Relaxed structures from a DFT study of the Si vacancy at the Si core of the basal 30° Shockley partial in SiC (P63mc)

They can include metastable forms and reference structures, such as a clean host or a free molecule. Learned potentials proposed many of the starting structures, and made any amorphous part.

The defect in the dipole's cell (C448Si447, charge +2), relaxed in r2SCAN:
895
Lattice="19.1785 -20.1684 -0.681 18.2296 20.1684 0.7312 0 0 12.3107" pbc="T T T"
Si 11.869 0.264 0.047
Si 17.144 0.312 0.033
Si 20.821 -2.195 0.134
C 15.397 -0.331 0.089
C 17.271 -17.958 0.189
Si 20.838 -17.331 0.193
C 20.887 -15.44 0.248
C 20.902 -5.347 0.241
Si 19.107 -4.727 0.23
C 19.059 -2.831 0.16
C 24.483 -2.74 0.184
Si 15.492 -2.22 0.195
Si 26.268 -2.083 0.241
C 15.552 -15.437 0.289
Si 19.116 -14.807 0.261
C 19.141 -12.913 0.293
C 24.502 -12.922 0.312
Si 15.586 -12.289 0.33
Si 20.927 -12.287 0.292
C 15.592 -10.408 0.329
C 20.934 -10.394 0.302
Si 17.37 -9.772 0.304
Si 22.716 -9.758 0.321
C 17.363 -7.88 0.286
C 22.71 -7.852 0.314
Si 15.583 -7.263 0.301
Si 20.92 -7.24 0.282
C 15.564 -5.378 0.274
C 26.293 -5.276 0.349
Si 13.783 -4.759 0.314
Si 24.492 -4.669 0.273
C 13.744 -2.865 0.277
Si 10.251 -2.32 0.338
C 13.804 -12.911 0.372
C 10.258 -10.4 0.433
C 26.289 -10.396 0.38
Si 12.037 -9.779 0.382
Si 28.072 -9.766 0.444
C 12.034 -7.899 0.361
Si 10.254 -7.289 0.421
Si 26.289 -7.205 0.383
C 10.251 -5.418 0.424
C 27.165 0.797 0.353
C 28.069 -7.845 0.466
Si 8.481 -4.787 0.497
Si 29.893 -4.686 0.509
C 8.488 -2.909 0.535
C 29.929 -2.736 0.544
C 31.667 -5.334 0.58
Si 5.001 -2.222 0.648
Si 8.668 0.247 0.591
C 3.222 -2.845 0.661
Si 31.761 -2.192 0.662
C 5.074 -0.327 0.746
C 31.868 -0.291 0.802
Si 3.328 0.313 0.774
Si 35.431 0.323 0.829
C 3.425 2.204 0.87
Si 7.051 2.788 0.936
Si 30.217 0.446 0.993
C 8.847 2.115 0.988
C 30.21 2.278 1.042
Si 33.749 2.85 0.961
C 7.09 4.688 0.994
Si 5.304 5.34 0.962
Si 7.112 7.863 1.037
Si 10.697 5.297 1.12
Si 32.021 5.374 1.077
C 10.689 7.215 1.12
Si 28.478 2.974 1.194
C 28.48 4.81 1.179
C 26.706 7.29 1.242
Si 12.472 7.853 1.202
Si 28.486 7.899 1.181
C 12.464 9.758 1.21
Si 24.927 10.397 1.232
C 24.93 12.276 1.226
Si 12.471 12.926 1.237
C 12.496 4.685 1.258
C 23.171 4.76 1.336
Si 16.073 5.351 1.328
Si 21.391 5.381 1.35
Si 26.703 5.422 1.262
C 16.051 7.247 1.283
C 21.381 7.268 1.314
Si 17.826 7.878 1.305
Si 23.151 7.898 1.291
C 17.818 9.767 1.291
C 23.15 9.774 1.269
Si 14.248 10.391 1.257
Si 19.596 10.4 1.293
C 14.251 12.297 1.274
C 19.605 12.293 1.298
Si 17.83 12.914 1.304
Si 23.16 12.908 1.271
C 17.855 14.805 1.333
C 23.176 14.79 1.3
Si 16.087 15.436 1.329
Si 21.414 15.431 1.334
C 14.34 2.189 1.424
C 19.704 2.218 1.434
C 24.949 2.269 1.357
Si 12.523 2.785 1.354
Si 17.912 2.839 1.43
Si 23.183 2.883 1.395
C 17.863 4.727 1.361
C 16.135 17.333 1.388
Si 17.93 17.963 1.409
C 23.338 -0.296 1.527
Si 19.804 0.324 1.537
Si 25.025 0.393 1.509
C 18.004 19.859 1.49
C 18.062 -0.321 1.577
Si 14.452 0.297 1.602
C 19.931 -17.959 1.717
Si 18.171 -17.326 1.738
C 16.397 -2.847 1.733
C 21.741 -2.816 1.693
Si 18.151 -2.21 1.687
Si 23.507 -2.179 1.692
C 12.664 -0.353 1.695
C 18.214 -15.439 1.795
Si 16.449 -14.804 1.829
Si 21.794 -14.813 1.797
C 21.819 -12.913 1.828
Si 18.253 -12.289 1.837
Si 23.608 -12.29 1.849
C 18.261 -10.402 1.842
Si 20.04 -9.766 1.838
C 14.696 -7.885 1.85
C 20.033 -7.869 1.823
Si 18.248 -7.253 1.817
C 18.229 -5.364 1.781
C 23.593 -5.315 1.81
Si 16.442 -4.741 1.794
Si 21.785 -4.714 1.773
C 27.216 -2.706 1.821
Si 12.829 -2.236 1.809
C 16.47 -12.915 1.86
Si 12.923 -12.278 1.923
C 12.927 -10.405 1.913
C 23.612 -10.39 1.866
Si 14.703 -9.774 1.871
Si 25.395 -9.755 1.908
C 25.392 -7.836 1.911
Si 12.914 -7.27 1.887
Si 23.601 -7.221 1.854
C 12.896 -5.384 1.87
Si 11.115 -4.761 1.946
Si 27.194 -4.652 1.898
Si 9.365 -9.778 1.982
C 9.364 -7.904 1.966
Si 7.591 -7.278 2.025
Si 28.97 -7.218 2.019
C 7.6 -5.404 2.046
C 28.98 -5.295 2.026
C 11.069 -2.835 1.952
Si 5.841 -4.751 2.104
Si 32.584 -4.72 2.144
Si 7.668 -2.26 2.117
Si 29.039 -2.149 2.102
C 5.878 -2.857 2.161
C 32.627 -2.816 2.203
Si 2.352 -2.209 2.211
C 7.827 -0.368 2.195
Si 34.436 -2.204 2.251
C 2.42 -0.313 2.29
Si 0.671 0.32 2.311
Si 6.027 0.288 2.275
Si 27.563 0.586 2.295
C 29.198 -0.26 2.353
C 34.513 -0.306 2.35
Si 32.771 0.345 2.405
C 6.125 2.176 2.442
Si 4.346 2.821 2.427
C 32.845 2.224 2.497
C 4.394 4.716 2.486
Si 9.781 2.727 2.618
Si 31.111 2.887 2.6
C 9.791 4.647 2.623
C 31.124 4.756 2.628
Si 8.001 5.311 2.557
C 8.008 7.226 2.582
Si 9.793 7.851 2.649
C 27.604 2.363 2.727
Si 29.366 5.417 2.713
C 29.373 7.286 2.713
C 9.788 9.761 2.673
Si 11.57 10.394 2.739
C 25.82 4.798 2.815
Si 13.393 5.329 2.798
C 13.374 7.233 2.757
C 24.04 7.284 2.829
Si 15.153 7.867 2.809
Si 20.49 7.888 2.85
Si 25.814 7.905 2.787
C 15.143 9.762 2.802
C 20.486 9.772 2.831
C 25.816 9.774 2.764
Si 16.925 10.395 2.827
Si 22.262 10.403 2.813
C 11.57 12.308 2.761
C 16.931 12.293 2.838
C 22.269 12.29 2.812
Si 15.154 12.916 2.823
Si 20.497 12.915 2.838
C 11.607 2.135 2.896
C 22.341 2.234 2.948
Si 25.829 2.939 2.852
C 15.19 4.714 2.868
C 20.522 4.739 2.901
Si 18.738 5.364 2.894
Si 24.042 5.406 2.858
C 18.719 7.257 2.851
C 15.177 14.812 2.85
C 20.519 14.801 2.867
Si 18.753 15.435 2.882
C 18.797 17.33 2.938
C 26.049 -0.239 2.991
C 17.037 2.206 2.979
Si 15.236 2.824 2.952
Si 20.56 2.853 2.964
C 15.405 -0.336 3.133
C 20.7 -0.311 3.095
Si 17.149 0.311 3.091
Si 22.433 0.344 3.062
C 19.055 -2.833 3.239
Si 20.816 -2.199 3.214
C 17.268 -17.957 3.267
Si 20.839 -17.331 3.269
C 20.887 -15.441 3.326
Si 19.115 -14.807 3.339
C 15.565 -5.379 3.348
C 20.901 -5.35 3.319
Si 19.105 -4.729 3.308
C 13.745 -2.87 3.334
C 24.453 -2.779 3.263
Si 15.493 -2.224 3.26
Si 26.233 -2.12 3.289
Si 11.793 0.254 3.296
C 15.55 -15.436 3.369
C 19.14 -12.913 3.371
C 24.5 -12.919 3.39
Si 15.586 -12.289 3.408
Si 20.927 -12.287 3.369
C 15.593 -10.407 3.404
C 20.933 -10.395 3.38
Si 17.37 -9.772 3.381
Si 22.715 -9.759 3.398
C 12.035 -7.899 3.438
C 17.364 -7.88 3.362
C 22.71 -7.854 3.39
Si 15.583 -7.263 3.379
Si 20.919 -7.242 3.36
C 26.286 -5.291 3.426
Si 13.784 -4.761 3.387
Si 24.48 -4.687 3.353
C 13.804 -12.908 3.453
C 10.258 -10.396 3.513
C 26.289 -10.396 3.457
Si 12.038 -9.779 3.459
Si 28.072 -9.765 3.52
C 28.07 -7.845 3.54
Si 10.255 -7.291 3.49
Si 26.287 -7.21 3.461
C 10.25 -5.421 3.494
Si 8.478 -4.793 3.586
Si 29.895 -4.691 3.603
C 8.476 -2.92 3.646
Si 10.231 -2.319 3.599
C 31.671 -5.341 3.658
C 3.223 -2.844 3.732
C 29.928 -2.78 3.65
Si 5.003 -2.222 3.717
Si 31.746 -2.187 3.751
C 5.083 -0.326 3.79
Si 3.332 0.313 3.83
Si 8.595 0.262 3.84
C 31.831 -0.289 3.904
Si 35.424 0.323 3.909
C 3.428 2.203 3.945
Si 30.083 0.372 3.988
Si 7.037 2.804 4.021
Si 33.746 2.85 4.046
Si 5.301 5.346 4.041
C 8.812 2.139 4.084
C 30.195 2.245 4.114
C 7.082 4.698 4.073
Si 7.112 7.863 4.115
C 10.219 -0.508 4.161
Si 10.699 5.298 4.194
Si 32.021 5.378 4.164
C 10.69 7.215 4.196
Si 28.464 2.929 4.253
C 12.502 4.689 4.329
C 28.477 4.795 4.26
Si 26.705 5.422 4.336
C 26.707 7.293 4.32
Si 12.472 7.853 4.279
Si 28.484 7.905 4.263
C 12.465 9.757 4.287
C 23.15 9.777 4.347
Si 14.249 10.391 4.334
Si 24.927 10.4 4.311
C 24.931 12.279 4.303
Si 12.474 12.925 4.315
Si 23.161 12.909 4.347
C 24.991 2.266 4.406
Si 12.536 2.795 4.425
C 17.861 4.726 4.44
C 23.177 4.756 4.41
Si 16.072 5.349 4.407
Si 21.396 5.378 4.427
C 16.051 7.246 4.36
C 21.382 7.267 4.391
Si 17.825 7.877 4.383
Si 23.149 7.901 4.369
C 17.818 9.767 4.369
Si 19.596 10.4 4.371
C 14.253 12.295 4.352
C 19.604 12.293 4.376
Si 17.829 12.915 4.382
C 17.854 14.806 4.41
C 23.176 14.791 4.373
Si 16.085 15.437 4.405
Si 21.414 15.431 4.409
Si 25.103 0.379 4.514
C 14.357 2.191 4.496
C 19.698 2.216 4.516
Si 17.908 2.836 4.511
Si 23.211 2.874 4.461
C 16.132 17.335 4.462
Si 17.927 17.963 4.485
C 23.363 -0.285 4.592
Si 19.792 0.321 4.62
C 17.999 19.859 4.566
C 18.043 -0.321 4.658
Si 14.538 0.296 4.665
C 19.932 -17.96 4.795
Si 18.17 -17.329 4.817
C 16.386 -2.844 4.813
C 21.737 -2.817 4.77
Si 18.144 -2.21 4.766
Si 23.502 -2.173 4.764
C 12.849 -0.368 4.753
C 18.213 -15.441 4.873
Si 16.446 -14.806 4.91
Si 21.791 -14.809 4.875
C 16.468 -12.916 4.94
C 21.817 -12.911 4.906
Si 18.252 -12.289 4.916
Si 23.607 -12.291 4.927
C 18.259 -10.402 4.92
C 23.611 -10.391 4.944
Si 14.707 -9.781 4.95
Si 20.039 -9.767 4.916
C 14.707 -7.899 4.928
C 20.032 -7.869 4.902
Si 18.247 -7.253 4.895
Si 23.599 -7.228 4.933
C 12.93 -5.423 4.947
C 18.225 -5.364 4.859
C 23.587 -5.33 4.89
Si 16.437 -4.74 4.873
Si 21.784 -4.716 4.851
C 27.196 -2.726 4.89
Si 12.875 -2.263 4.883
Si 12.922 -12.281 5.004
C 12.928 -10.406 4.992
Si 25.395 -9.758 4.987
C 9.367 -7.898 5.046
C 25.391 -7.841 4.99
Si 12.931 -7.29 4.965
Si 11.155 -4.841 5.02
Si 27.19 -4.66 4.973
C 11.17 -3.011 5.021
Si 9.367 -9.776 5.062
Si 7.59 -7.28 5.105
Si 28.968 -7.225 5.098
C 7.592 -5.409 5.127
C 28.976 -5.313 5.108
Si 5.831 -4.757 5.183
Si 32.587 -4.725 5.219
C 5.845 -2.871 5.241
Si 7.604 -2.252 5.198
Si 29.018 -2.151 5.194
C 32.634 -2.824 5.278
Si 2.359 -2.209 5.287
Si 34.437 -2.203 5.327
C 7.616 -0.358 5.295
C 2.437 -0.313 5.364
C 34.515 -0.307 5.426
Si 0.677 0.318 5.386
Si 5.931 0.303 5.366
C 29.15 -0.264 5.489
Si 32.765 0.331 5.459
C 6.101 2.19 5.522
Si 4.335 2.833 5.507
C 32.84 2.216 5.574
C 4.388 4.723 5.564
Si 8.003 5.312 5.634
Si 9.8 2.74 5.686
Si 31.094 2.86 5.656
C 9.796 4.655 5.7
C 31.119 4.741 5.705
C 8.008 7.226 5.659
Si 9.793 7.85 5.726
C 9.788 9.76 5.75
C 27.584 2.369 5.797
Si 29.366 5.414 5.782
C 13.373 7.23 5.836
C 29.373 7.285 5.791
C 25.817 9.776 5.843
Si 11.57 10.392 5.816
C 11.571 12.304 5.838
C 10.246 -0.517 5.9
Si 25.83 2.934 5.915
C 15.188 4.713 5.949
C 25.817 4.797 5.89
Si 13.391 5.326 5.879
Si 24.044 5.405 5.933
C 18.72 7.256 5.928
C 24.04 7.284 5.905
Si 15.152 7.865 5.886
Si 20.491 7.887 5.927
Si 25.814 7.906 5.864
C 15.143 9.76 5.88
C 20.486 9.771 5.909
Si 16.926 10.394 5.904
Si 22.262 10.404 5.891
C 16.933 12.292 5.915
C 22.27 12.291 5.89
Si 15.156 12.913 5.901
Si 20.498 12.915 5.915
C 15.18 14.808 5.928
C 20.521 14.802 5.944
C 25.946 -0.283 6.049
C 11.638 2.154 5.955
C 22.357 2.232 6.018
Si 15.233 2.823 6.033
Si 20.571 2.85 6.037
C 20.526 4.737 5.977
Si 18.741 5.363 5.97
Si 18.755 15.436 5.958
C 18.8 17.331 6.013
Si 22.451 0.339 6.122
Si 27.586 0.55 6.141
C 17.035 2.206 6.062
C 15.398 -0.332 6.245
C 20.709 -0.31 6.17
Si 11.869 0.264 6.203
Si 17.146 0.311 6.191
C 17.264 -17.96 6.345
Si 20.838 -17.331 6.348
C 19.055 -2.833 6.316
C 24.433 -2.797 6.339
Si 20.816 -2.199 6.29
Si 26.204 -2.139 6.346
C 15.545 -15.444 6.45
C 20.887 -15.441 6.403
Si 19.116 -14.808 6.416
C 19.141 -12.913 6.448
Si 20.927 -12.287 6.447
C 17.363 -7.881 6.442
Si 20.92 -7.243 6.439
C 15.565 -5.379 6.43
C 20.901 -5.351 6.397
Si 19.106 -4.729 6.386
Si 24.473 -4.696 6.43
C 13.745 -2.866 6.433
Si 15.493 -2.221 6.351
C 13.798 -12.922 6.535
C 24.501 -12.922 6.468
Si 15.582 -12.294 6.488
C 15.59 -10.411 6.485
C 20.933 -10.395 6.458
C 26.288 -10.397 6.536
Si 12.036 -9.782 6.539
Si 17.369 -9.774 6.46
Si 22.715 -9.76 6.477
C 12.034 -7.901 6.517
C 22.71 -7.856 6.47
Si 15.583 -7.264 6.457
Si 26.287 -7.212 6.539
C 26.283 -5.296 6.505
Si 13.783 -4.759 6.47
Si 10.252 -2.32 6.494
C 10.258 -10.405 6.593
Si 28.072 -9.768 6.598
C 28.069 -7.852 6.619
Si 10.254 -7.29 6.578
C 10.251 -5.418 6.58
C 31.676 -5.351 6.734
Si 8.481 -4.787 6.652
Si 29.901 -4.706 6.674
C 8.488 -2.909 6.691
C 29.941 -2.804 6.722
Si 8.668 0.247 6.746
C 3.221 -2.845 6.816
Si 5.001 -2.222 6.803
Si 31.759 -2.2 6.823
C 5.074 -0.327 6.901
Si 3.327 0.313 6.928
C 31.873 -0.305 6.98
Si 35.424 0.32 6.981
C 3.425 2.204 7.026
Si 30.141 0.336 7.061
C 8.847 2.115 7.143
Si 7.051 2.788 7.091
Si 33.736 2.841 7.121
C 7.09 4.688 7.149
Si 5.304 5.34 7.118
C 30.191 2.224 7.196
Si 32.009 5.356 7.244
Si 7.112 7.862 7.193
Si 28.473 2.962 7.318
C 28.482 4.81 7.339
Si 10.697 5.297 7.275
C 10.689 7.214 7.275
Si 28.485 7.891 7.344
C 12.496 4.685 7.413
Si 26.704 5.42 7.408
C 16.052 7.246 7.437
C 26.705 7.291 7.397
Si 12.472 7.852 7.357
Si 23.151 7.899 7.446
C 12.465 9.756 7.365
C 17.818 9.766 7.446
C 23.15 9.775 7.426
Si 14.25 10.388 7.412
Si 19.597 10.399 7.448
Si 24.927 10.397 7.39
C 14.255 12.291 7.429
C 24.93 12.276 7.383
Si 12.476 12.918 7.392
Si 23.16 12.908 7.427
C 24.994 2.254 7.482
Si 12.523 2.785 7.509
Si 23.216 2.871 7.536
C 17.865 4.726 7.517
C 23.179 4.754 7.487
Si 16.074 5.35 7.484
Si 21.398 5.376 7.504
C 21.383 7.265 7.469
Si 17.826 7.877 7.46
C 19.605 12.292 7.453
Si 17.831 12.913 7.459
C 17.856 14.804 7.487
C 23.176 14.79 7.455
Si 16.088 15.435 7.481
Si 21.413 15.43 7.489
C 16.137 17.332 7.537
Si 25.064 0.359 7.591
C 14.34 2.189 7.579
C 19.708 2.216 7.591
Si 17.915 2.838 7.587
Si 17.929 17.962 7.561
C 18.001 19.858 7.641
C 18.066 -0.321 7.736
C 23.344 -0.295 7.687
Si 19.811 0.323 7.698
Si 18.153 -2.21 7.845
Si 23.499 -2.18 7.842
Si 14.452 0.297 7.758
C 19.93 -17.959 7.871
Si 18.17 -17.328 7.891
C 18.214 -15.441 7.949
C 18.229 -5.364 7.938
Si 21.783 -4.716 7.93
C 16.398 -2.847 7.89
C 21.734 -2.819 7.852
C 12.665 -0.353 7.851
Si 16.448 -14.807 7.984
Si 21.794 -14.813 7.952
C 16.47 -12.918 8.015
C 21.819 -12.913 7.984
Si 18.253 -12.29 7.992
Si 23.608 -12.29 8.005
C 18.26 -10.402 7.997
C 23.611 -10.39 8.023
Si 14.7 -9.778 8.027
Si 20.04 -9.766 7.994
C 14.694 -7.888 8.006
C 20.034 -7.869 7.981
Si 12.914 -7.271 8.043
Si 18.249 -7.253 7.973
Si 23.599 -7.227 8.014
C 12.896 -5.385 8.025
C 23.587 -5.328 7.973
Si 16.443 -4.741 7.95
Si 27.193 -4.657 8.046
C 27.208 -2.72 7.961
Si 12.83 -2.236 7.965
Si 12.917 -12.291 8.083
C 12.923 -10.413 8.069
Si 9.364 -9.781 8.138
Si 25.395 -9.756 8.066
C 9.364 -7.907 8.122
C 25.392 -7.837 8.072
Si 11.115 -4.761 8.101
C 11.069 -2.835 8.107
Si 7.591 -7.279 8.181
Si 28.968 -7.231 8.174
C 7.6 -5.404 8.202
C 28.978 -5.32 8.183
Si 5.841 -4.751 8.26
Si 32.593 -4.735 8.294
C 5.878 -2.857 8.316
Si 7.667 -2.26 8.272
Si 29.048 -2.183 8.254
C 7.827 -0.368 8.35
C 32.648 -2.837 8.352
Si 2.352 -2.209 8.365
Si 34.447 -2.208 8.403
C 2.42 -0.314 8.443
Si 6.027 0.287 8.43
C 34.526 -0.312 8.508
Si 0.67 0.319 8.464
Si 32.776 0.318 8.537
Si 27.635 0.531 8.499
C 29.263 -0.323 8.617
C 6.126 2.176 8.598
Si 4.346 2.821 8.582
C 4.395 4.715 8.641
C 32.835 2.202 8.66
Si 31.077 2.816 8.746
Si 8.001 5.311 8.712
C 8.007 7.225 8.737
Si 9.781 2.727 8.774
C 9.791 4.647 8.779
C 31.109 4.707 8.8
Si 9.792 7.85 8.804
C 9.787 9.759 8.828
C 27.607 2.337 8.881
Si 29.355 5.373 8.883
C 13.375 7.232 8.913
C 29.368 7.257 8.882
Si 25.816 7.897 8.943
C 25.816 9.768 8.922
Si 11.571 10.39 8.894
C 11.572 12.301 8.916
Si 25.846 2.924 8.984
C 15.19 4.714 9.023
C 25.825 4.786 8.964
Si 13.393 5.329 8.954
Si 18.741 5.362 9.049
Si 24.049 5.399 9.008
C 18.721 7.255 9.007
C 24.042 7.279 8.983
Si 15.153 7.865 8.964
Si 20.491 7.886 9.005
C 15.145 9.759 8.958
C 20.486 9.77 8.987
Si 16.927 10.393 8.982
Si 22.262 10.402 8.969
C 16.935 12.29 8.993
C 22.269 12.289 8.968
Si 15.158 12.91 8.978
Si 20.498 12.914 8.993
C 15.185 14.804 9.005
C 20.519 14.801 9.022
Si 18.754 15.434 9.036
C 26.057 -0.242 9.138
C 11.607 2.135 9.051
C 17.038 2.206 9.134
C 22.361 2.232 9.096
Si 15.237 2.824 9.107
Si 20.572 2.851 9.115
C 20.527 4.737 9.055
C 18.797 17.329 9.091
Si 17.15 0.311 9.248
Si 22.462 0.342 9.213
C 15.406 -0.335 9.289
C 20.717 -0.308 9.261
C 17.27 -17.96 9.421
Si 20.839 -17.332 9.423
C 19.059 -2.831 9.398
C 24.456 -2.778 9.414
Si 15.493 -2.224 9.416
Si 20.821 -2.196 9.372
Si 26.231 -2.104 9.415
C 15.551 -15.44 9.522
C 20.888 -15.441 9.48
Si 19.116 -14.808 9.493
C 19.142 -12.913 9.526
C 24.5 -12.919 9.545
Si 20.928 -12.287 9.524
C 20.934 -10.394 9.535
Si 17.369 -9.773 9.537
C 17.363 -7.881 9.518
Si 15.583 -7.264 9.534
Si 20.92 -7.241 9.518
C 15.565 -5.379 9.504
C 20.902 -5.347 9.479
Si 13.784 -4.761 9.542
Si 19.107 -4.727 9.466
Si 24.481 -4.681 9.506
C 13.745 -2.87 9.49
Si 11.792 0.254 9.451
C 13.805 -12.918 9.606
Si 15.586 -12.292 9.562
C 15.591 -10.41 9.559
C 26.289 -10.397 9.614
Si 12.035 -9.782 9.613
Si 22.716 -9.758 9.556
C 12.034 -7.901 9.593
C 22.71 -7.853 9.551
Si 10.254 -7.291 9.645
Si 26.29 -7.205 9.62
C 10.25 -5.421 9.65
C 26.291 -5.276 9.587
C 10.256 -10.404 9.669
Si 28.071 -9.767 9.677
C 28.069 -7.848 9.699
Si 8.478 -4.793 9.741
Si 29.907 -4.729 9.748
C 31.683 -5.356 9.813
C 8.476 -2.92 9.801
C 29.968 -2.832 9.781
Si 10.231 -2.318 9.754
C 3.222 -2.845 9.888
Si 5.003 -2.222 9.872
Si 31.787 -2.219 9.896
C 5.083 -0.327 9.945
Si 3.331 0.312 9.985
Si 8.595 0.262 9.996
C 31.897 -0.331 10.074
Si 35.432 0.319 10.059
C 3.428 2.203 10.1
Si 30.142 0.227 10.183
C 8.812 2.139 10.24
Si 7.037 2.804 10.176
Si 33.747 2.845 10.192
C 7.082 4.698 10.228
Si 5.301 5.345 10.196
C 10.219 -0.508 10.316
C 30.17 2.139 10.333
Si 10.699 5.297 10.35
Si 32.019 5.365 10.313
Si 7.111 7.862 10.271
Si 28.431 2.809 10.436
C 10.69 7.214 10.352
Si 12.472 7.852 10.435
Si 28.483 7.895 10.419
C 12.465 9.756 10.444
C 12.502 4.689 10.484
C 28.461 4.708 10.456
Si 26.706 5.392 10.491
C 16.051 7.246 10.516
C 21.383 7.265 10.547
C 26.71 7.271 10.477
Si 17.826 7.876 10.538
Si 23.152 7.896 10.523
C 17.818 9.765 10.524
C 23.151 9.773 10.504
Si 14.251 10.387 10.49
Si 19.597 10.399 10.526
Si 24.927 10.397 10.466
C 14.257 12.289 10.507
C 19.605 12.292 10.532
C 24.931 12.277 10.458
Si 12.479 12.914 10.469
Si 17.831 12.913 10.537
Si 23.161 12.908 10.502
C 23.176 14.791 10.528
Si 25.158 0.411 10.645
C 25.004 2.28 10.557
Si 12.536 2.796 10.58
Si 23.212 2.876 10.612
C 17.862 4.726 10.595
C 23.181 4.755 10.565
Si 16.072 5.349 10.562
Si 21.397 5.378 10.582
C 17.856 14.804 10.566
Si 16.089 15.433 10.56
Si 21.414 15.431 10.564
C 16.137 17.331 10.619
Si 17.931 17.962 10.641
C 14.357 2.191 10.651
C 19.703 2.217 10.667
Si 17.91 2.837 10.664
C 18.006 19.857 10.722
C 18.046 -0.319 10.814
C 23.414 -0.274 10.769
Si 14.537 0.297 10.819
Si 19.797 0.323 10.774
C 19.934 -17.96 10.949
C 21.753 -2.808 10.93
Si 18.145 -2.208 10.922
Si 23.523 -2.159 10.917
C 12.849 -0.368 10.907
Si 18.173 -17.328 10.969
C 18.216 -15.441 11.027
Si 21.791 -14.809 11.03
C 18.225 -5.363 11.015
Si 16.437 -4.739 11.028
Si 21.79 -4.708 11.008
C 16.387 -2.844 10.968
C 27.219 -2.641 11.045
Si 12.875 -2.263 11.038
Si 16.45 -14.805 11.06
C 16.47 -12.915 11.093
C 21.818 -12.91 11.062
Si 18.254 -12.289 11.07
Si 23.607 -12.29 11.083
C 12.927 -10.408 11.145
C 18.26 -10.402 11.075
C 23.612 -10.389 11.101
Si 14.707 -9.782 11.104
Si 20.039 -9.766 11.072
Si 25.395 -9.755 11.143
C 14.706 -7.899 11.083
C 20.032 -7.869 11.058
C 25.393 -7.835 11.148
Si 12.931 -7.29 11.12
Si 18.246 -7.252 11.051
Si 23.602 -7.22 11.092
C 12.929 -5.423 11.102
C 23.594 -5.314 11.051
Si 27.199 -4.643 11.131
Si 12.922 -12.283 11.154
Si 9.366 -9.776 11.215
C 9.366 -7.898 11.2
Si 11.155 -4.841 11.175
C 11.169 -3.011 11.177
Si 7.59 -7.28 11.259
Si 28.967 -7.227 11.254
C 7.592 -5.409 11.282
C 28.977 -5.307 11.261
Si 5.831 -4.757 11.338
Si 29.071 -2.164 11.262
Si 32.593 -4.732 11.377
C 5.845 -2.871 11.396
C 32.645 -2.834 11.442
Si 7.604 -2.252 11.354
Si 2.36 -2.209 11.444
C 7.615 -0.358 11.45
Si 34.448 -2.207 11.484
C 2.439 -0.313 11.521
Si 0.68 0.318 11.543
Si 5.93 0.303 11.521
C 34.536 -0.31 11.588
Si 32.801 0.334 11.603
C 6.101 2.19 11.678
C 32.851 2.216 11.727
Si 4.335 2.833 11.662
C 4.388 4.723 11.719
Si 9.799 2.74 11.841
Si 31.109 2.861 11.802
Si 8.003 5.312 11.789
C 8.008 7.226 11.815
C 9.796 4.655 11.856
C 31.124 4.737 11.855
Si 29.367 5.399 11.936
C 29.373 7.273 11.943
Si 9.793 7.85 11.882
C 9.787 9.761 11.906
Si 13.391 5.326 12.035
C 13.373 7.231 11.992
Si 15.152 7.865 12.042
Si 25.817 7.9 12.018
C 15.144 9.76 12.037
C 25.817 9.771 11.997
Si 11.57 10.392 11.972
Si 22.262 10.403 12.045
C 11.57 12.306 11.995
C 22.27 12.29 12.045
C 10.245 -0.517 12.055
C 27.535 2.127 12.098
C 11.638 2.154 12.111
Si 25.778 2.917 12.098
C 15.188 4.713 12.104
C 20.525 4.738 12.132
C 25.83 4.77 12.057
Si 18.74 5.363 12.125
Si 24.041 5.395 12.092
C 18.72 7.256 12.084
C 24.045 7.275 12.062
Si 20.49 7.888 12.082
C 20.486 9.771 12.064
Si 16.926 10.393 12.06
C 16.934 12.29 12.071
Si 15.157 12.911 12.056
Si 20.498 12.915 12.071
C 15.184 14.805 12.084
C 20.521 14.802 12.1
Si 18.755 15.435 12.115
C 26.129 -0.106 12.234
C 17.035 2.206 12.216
C 22.356 2.237 12.172
Si 15.233 2.823 12.187
Si 20.567 2.852 12.19
C 18.801 17.331 12.171
C 20.716 -0.307 12.324
Si 22.457 0.348 12.271
